Relaxed structures: Imma BaAg2(112) on Fm-3m TiN(100)

1 cell of BaAg2(112) on 6 of TiN(100), with [11-1] along [011]; the film is strained by +1.3% and −4.8% in the plane and +1.6% along its normal. The learned potential PET-MAD placed the film on the substrate, for up to three pairs of terminations. DFT then relaxed up to 6 Å on each side of the interface, with the rest of the substrate held and the rest of the film rigid, and the same atoms of each slab alone.

The strained slab of Imma BaAg2(112) alone (16 Ag and 8 Ba atoms), relaxed in r2SCAN+rVV10:
24
Lattice="-5.9858 0 0 -2.9929 -8.9787 0 0 0 24" pbc="T T F"
Ag -3.672 -7.49 6.879
Ba -5.027 -4.445 6.971
Ag -4.985 -0.628 7.286
Ag -2.023 -5.422 7.947
Ba -2.034 -1.746 8.006
Ag -6.17 -7.528 8.232
Ag -5.036 -2.1 9.678
Ba -3.148 -7.827 10.052
Ag -3.2 -4.143 10.154
Ag -6.184 -8.953 10.82
Ba -6.21 -5.298 11.007
Ag -1.379 -2.096 11.302
Ag -3.178 -5.558 12.676
Ba -4.321 -2.355 12.998
Ag -7.331 -7.664 13.184
Ba -4.383 -8.797 13.948
Ag -1.353 -3.49 13.852
Ag -5.508 -5.547 14.325
Ag -4.348 -0.114 15.755
Ba -2.516 -5.887 15.993
Ag -2.507 -2.199 16.07
Ag -5.556 -7.021 16.729
Ba -5.507 -3.242 16.99
Ag -0.823 -0.129 17.113

The interface (16 Ag, 8 Ba, 36 N and 36 Ti atoms), relaxed in r2SCAN+rVV10:
96
Lattice="-5.9858 0 0 -2.9929 -8.9787 0 0 0 38.4" pbc="T T F"
N -5.984 -5.986 7.04
N -2.991 -5.986 7.04
N -5.984 -2.993 7.04
N -2.991 -2.993 7.04
N -5.984 0 7.04
N -2.991 0 7.04
Ti -7.482 -7.485 7.223
Ti -4.489 -7.485 7.223
Ti -7.482 -4.492 7.223
Ti -4.489 -4.492 7.223
Ti -4.489 -1.499 7.223
Ti -1.496 -1.499 7.223
N -7.482 -7.484 9.204
N -4.49 -7.484 9.204
Ti -5.988 -5.988 9.224
Ti -2.995 -5.988 9.224
N -4.49 -4.491 9.204
N -1.497 -4.491 9.204
Ti -5.988 -2.995 9.224
Ti -2.995 -2.995 9.224
N -4.49 -1.498 9.204
N -1.497 -1.498 9.204
Ti -2.995 -0.002 9.224
Ti -0.002 -0.002 9.224
Ti -7.485 -7.482 11.304
Ti -4.492 -7.482 11.304
N -5.986 -5.987 11.333
N -2.993 -5.987 11.333
Ti -4.492 -4.49 11.304
Ti -1.499 -4.49 11.304
N -5.986 -2.994 11.333
N -2.993 -2.994 11.333
Ti -4.492 -1.497 11.304
Ti -1.499 -1.497 11.304
N -2.993 -0.001 11.333
N -0.001 -0.001 11.333
Ti -2.994 -8.977 13.444
N -7.485 -7.482 13.412
N -4.49 -7.479 13.406
Ti -5.994 -5.988 13.448
Ti -2.991 -5.986 13.447
N -4.49 -4.489 13.399
N -1.497 -4.489 13.407
Ti -5.985 -2.988 13.443
Ti -2.99 -2.989 13.444
N -4.49 -1.494 13.402
N -1.495 -1.494 13.403
Ti -2.994 0 13.445
N -5.983 -8.973 15.546
N -2.998 -8.972 15.541
Ti -7.482 -7.464 15.528
Ti -4.496 -7.461 15.513
Ti -7.478 -4.492 15.513
Ti -4.495 -4.506 15.497
N -5.982 -2.993 15.541
N -2.997 -2.996 15.527
Ti -4.487 -1.483 15.502
Ti -1.497 -1.509 15.519
N -5.99 -5.982 15.575
N -2.992 -5.983 15.571
Ti -5.977 -8.973 17.53
Ti -3.004 -8.974 17.507
Ti -5.934 -3.003 17.53
Ti -3.03 -3.014 17.493
N -4.48 -7.478 17.632
Ti -6.001 -5.958 17.589
Ti -2.988 -5.958 17.596
N -4.488 -4.482 17.628
N -7.491 -7.497 17.737
N -1.5 -4.462 17.72
N -4.483 -1.476 17.718
N -1.494 -1.501 17.698
Ag -4.636 -7.514 19.965
Ba -1.651 -2.278 20.342
Ag -4.638 -3.419 20.573
Ba -7.624 -8.669 20.713
Ag -2.886 -5.542 21.043
Ag -4.567 -8.835 22.507
Ba -5.71 -5.709 22.731
Ag -5.701 -2.019 23.011
Ag -2.745 -6.819 23.651
Ba -2.787 -3.186 23.876
Ag -6.914 -8.957 24.093
Ag -5.758 -3.464 25.501
Ba -0.91 -0.258 25.819
Ag -3.925 -5.565 25.985
Ag -3.936 -1.396 26.67
Ba -6.962 -6.704 26.76
Ag -2.107 -3.456 27.146
Ag -3.936 -7.007 28.553
Ba -5.09 -3.781 28.882
Ag -5.055 -0.085 28.898
Ag -2.141 -4.974 29.509
Ag -6.365 -7.034 29.945
Ba -2.062 -1.188 29.865
Ag -5.024 -1.392 31.363

The strained slab of Imma BaAg2(112) alone (16 Ag and 8 Ba atoms), relaxed in r2SCAN+rVV10:
24
Lattice="-5.9858 0 0 -2.9929 -8.9787 0 0 0 25.6" pbc="T T F"
Ba -1.405 -2.433 7.001
Ag -4.51 -7.479 7.278
Ba -7.547 -8.615 8.015
Ag -4.382 -3.145 8.041
Ag -2.808 -5.42 8.336
Ag -1.602 -0.003 9.669
Ba -5.697 -5.681 9.981
Ag -5.744 -2.026 10.189
Ag -2.737 -6.844 10.851
Ba -2.767 -3.148 11.052
Ag -6.901 -8.943 11.317
Ag -5.731 -3.442 12.701
Ba -0.883 -0.236 13.018
Ag -3.898 -5.543 13.184
Ag -3.909 -1.374 13.869
Ba -6.935 -6.682 13.96
Ag -2.08 -3.433 14.346
Ag -3.909 -6.985 15.753
Ba -5.063 -3.759 16.081
Ag -5.029 -0.063 16.098
Ag -2.114 -4.952 16.708
Ag -6.338 -7.012 17.145
Ba -2.036 -1.166 17.064
Ag -4.997 -1.37 18.562

The interface (16 Ag, 8 Ba, 36 N and 36 Ti atoms), relaxed in r2SCAN+rVV10:
96
Lattice="-5.9858 0 0 -2.9929 -8.9787 0 0 0 38.4" pbc="T T F"
N -5.984 -5.986 7.179
N -2.991 -5.986 7.179
N -5.984 -2.993 7.179
N -2.991 -2.993 7.179
N -5.984 0 7.179
N -2.991 0 7.179
Ti -7.482 -7.485 7.362
Ti -4.489 -7.485 7.362
Ti -7.482 -4.492 7.362
Ti -4.489 -4.492 7.362
Ti -4.489 -1.499 7.362
Ti -1.496 -1.499 7.362
N -7.482 -7.484 9.342
N -4.49 -7.484 9.342
N -4.49 -4.491 9.342
N -1.497 -4.491 9.342
N -4.49 -1.498 9.342
N -1.497 -1.498 9.342
Ti -5.988 -5.988 9.363
Ti -2.995 -5.988 9.363
Ti -5.988 -2.995 9.363
Ti -2.995 -2.995 9.363
Ti -2.995 -0.002 9.363
Ti -0.002 -0.002 9.363
Ti -7.485 -7.482 11.443
Ti -4.492 -7.482 11.443
Ti -4.492 -4.49 11.443
Ti -1.499 -4.49 11.443
Ti -4.492 -1.497 11.443
Ti -1.499 -1.497 11.443
N -5.986 -5.987 11.472
N -2.993 -5.987 11.472
N -5.986 -2.994 11.472
N -2.993 -2.994 11.472
N -2.993 -0.001 11.472
N -0.001 -0.001 11.472
N -7.484 -7.482 13.541
N -4.495 -7.483 13.541
N -4.494 -4.489 13.543
N -1.498 -4.489 13.54
N -4.491 -1.497 13.546
N -1.5 -1.497 13.544
Ti -5.99 -5.982 13.584
Ti -2.996 -5.989 13.582
Ti -5.989 -2.983 13.59
Ti -2.996 -2.994 13.588
Ti -2.998 -0.006 13.584
Ti -0.004 -0.004 13.589
Ti -7.503 -7.47 15.642
Ti -4.481 -7.463 15.638
Ti -4.491 -4.501 15.649
Ti -1.505 -4.505 15.641
Ti -1.5 -1.502 15.647
N -5.992 -8.972 15.66
N -5.991 -5.988 15.7
N -2.999 -5.984 15.695
N -5.99 -2.998 15.702
N -2.999 -2.996 15.679
Ti -4.499 -1.498 15.667
N -0.007 -0.001 15.698
Ti -5.976 -8.929 17.609
Ti -2.975 -3.031 17.647
Ti -3.026 -8.971 17.685
Ti -5.999 -5.979 17.701
Ti -2.992 -6.007 17.725
Ti -6.006 -2.998 17.688
N -7.486 -7.491 17.829
N -4.505 -7.491 17.806
N -7.476 -4.481 17.784
N -4.504 -4.485 17.813
N -4.493 -1.492 17.861
N -1.526 -1.496 17.867
Ag -3.925 -4.701 20.182
Ag -7.965 -6.871 20.445
Ba -3.673 -1.229 20.489
Ag -0.646 -1.321 22.097
Ba -4.806 -7.102 22.236
Ag -4.861 -3.465 22.484
Ag -7.837 -8.21 23.036
Ba -1.875 -4.575 23.04
Ag -3.032 -1.363 23.66
Ag -4.818 -4.865 24.938
Ba -5.963 -1.65 25.303
Ag -2.966 -6.94 25.376
Ag -3 -2.773 26.099
Ba -6.019 -8.105 26.216
Ag -7.159 -4.879 26.559
Ag -2.948 -8.361 27.916
Ba -4.143 -5.171 28.276
Ag -4.133 -1.468 28.421
Ag -7.131 -6.323 29.015
Ba -1.192 -2.644 29.227
Ag -5.263 -8.386 29.483
Ag -4.132 -2.908 30.862
Ba -8.147 -8.564 31.212
Ag -2.461 -5.097 31.153

The strained slab of Imma BaAg2(112) alone (16 Ag and 8 Ba atoms), relaxed in r2SCAN+rVV10:
24
Lattice="-5.9858 0 0 -2.9929 -8.9787 0 0 0 24" pbc="T T F"
Ba -3.898 -1.214 6.532
Ag -3.59 -4.659 6.593
Ag -7.899 -6.843 6.873
Ag -0.778 -1.344 8.276
Ba -4.844 -7.09 8.507
Ag -4.902 -3.412 8.727
Ag -7.897 -8.278 9.306
Ba -1.902 -4.531 9.438
Ag -3.105 -1.38 9.826
Ag -4.864 -4.855 11.194
Ba -6.003 -1.639 11.533
Ag -3.026 -6.949 11.628
Ag -3.049 -2.761 12.354
Ba -6.067 -8.093 12.47
Ag -7.208 -4.868 12.813
Ag -2.997 -8.349 14.171
Ba -4.191 -5.159 14.531
Ag -4.182 -1.456 14.676
Ag -7.179 -6.311 15.269
Ba -1.24 -2.632 15.482
Ag -5.311 -8.374 15.738
Ag -4.18 -2.896 17.117
Ag -2.509 -5.085 17.407
Ba -8.195 -8.552 17.467
